Relaxed surfaces of C2HN7O6 (P21/c)

Miller indices refer to the conventional cell with roughly a = 5.9 Å, b = 21.5 Å, c = 7.8 Å, beta = 129.8°. A slab's termination, or an adsorbate's site, needn't be the most stable one. Unless it was free, the lattice is the bulk crystal's, which may come from another functional.

A (001) slab (16 C, 8 H, 56 N and 48 O atoms), relaxed in r2SCAN+rVV10:
128
Lattice="5.8269 0 0 0 21.3639 0 0 0 29.0918" pbc="T T F"
H 5.494 5.847 6.392
N 0.13 5.225 7.041
O 1.678 1.47 7.434
N 5.373 4.157 7.54
N 1.364 5.435 7.46
O 4.665 0.896 8.237
C 0.505 3.694 8.328
N 1.62 4.457 8.282
N 1.353 1.346 8.592
N 4.773 1.885 8.912
O 5.529 19.67 8.91
C 0.364 2.45 9.107
O 4.253 17.939 9.232
O 1.647 0.493 9.382
O 3.897 2.536 9.444
H 3.061 4.793 9.467
N 4.991 18.825 9.59
N 3.567 5.441 10.093
O 5.13 9.257 10.44
N 4.808 5.269 10.5
N 0.655 2.61 10.616
N 2.981 6.514 10.57
O 1.71 18.845 10.688
O 1.58 3.353 10.869
O 4.013 20.923 10.926
C 5.26 18.918 11.113
N 5.07 6.278 11.288
C 3.944 7.018 11.33
O 2.32 9.891 11.277
N 0.858 19.476 11.27
O 5.817 1.954 11.371
N 4.806 9.358 11.6
N 4.291 20.019 11.676
C 5.115 17.645 11.834
N 2.401 8.857 11.891
O 3.452 12.549 11.937
N 3.955 16.96 11.936
O 0.989 20.466 11.952
C 3.803 8.268 12.095
O 1.712 13.796 12.317
O 1.504 8.194 12.364
O 5.117 10.193 12.407
H 0.695 6.017 12.479
N 0.288 17.077 12.498
N 2.687 13.161 12.64
N 4.233 15.924 12.677
O 3.958 19.861 12.822
N 5.518 16.022 12.99
N 1.176 5.349 13.099
O 2.703 1.473 13.238
N 0.57 4.26 13.502
N 2.417 5.476 13.52
N 4.067 8.107 13.619
H 0.193 15.367 13.607
O 5.016 7.403 13.884
O 1.638 11.134 13.93
O 5.235 13.193 13.972
O 5.708 0.767 14.12
C 1.521 3.693 14.231
N 2.658 4.415 14.247
C 2.931 13.085 14.174
N 2.359 1.326 14.384
O 3.353 8.722 14.363
N 4.332 12.509 14.403
N 5.783 1.827 14.688
N 1.93 12.008 14.708
O 0.936 19.404 14.728
N 1.631 15.097 14.845
C 1.358 2.403 14.918
C 2.767 14.375 14.86
O 4.408 11.449 14.972
O 4.88 2.511 15.12
O 2.651 0.452 15.162
O 5.1 18.085 15.208
H 4.096 4.685 15.485
N 0.222 18.789 15.473
N 3.719 14.942 15.59
N 1.872 16.158 15.572
O 1.586 12.155 15.853
N 3.113 16.031 15.993
N 4.598 5.34 16.102
O 0.331 9.179 16.269
N 0.056 5.242 16.415
N 1.602 2.479 16.452
N 4.001 6.395 16.594
H 3.594 16.699 16.613
O 2.785 18.876 16.727
O 4.999 20.875 16.685
O 2.577 3.114 16.775
C 0.486 18.95 16.997
O 3.3 9.784 17.14
O 0.837 1.867 17.154
N 0.334 6.278 17.156
N 1.888 19.539 17.201
C 5.001 6.963 17.258
N 5.825 9.337 17.416
N 5.31 20.04 17.492
O 4.299 12.636 17.721
N 3.431 8.794 17.822
N 5.046 16.96 17.803
C 0.345 17.7 17.761
O 1.969 20.573 17.815
C 4.856 8.236 17.979
O 0.276 10.241 18.166
O 2.709 14.035 18.223
O 2.579 8.163 18.404
N 3.634 13.292 18.475
N 1.308 17.196 18.522
N 5.308 15.951 18.592
O 4.985 19.939 18.652
N 0.722 16.123 18.999
N 5.125 8.143 19.502
O 0.392 13.218 19.648
H 1.228 15.475 19.624
O 2.642 11.175 19.71
O 0.036 7.257 19.86
C 3.925 13.132 19.985
O 4.587 8.988 20.182
N 5.343 12.567 20.179
N 2.936 12.028 20.5
C 3.784 14.376 20.764
N 2.669 15.139 20.81
O 5.451 11.578 20.854
N 4.743 14.839 21.552
N 2.925 16.117 21.631
O 2.611 12.152 21.658
N 4.159 15.907 22.051
H 4.622 16.528 22.7
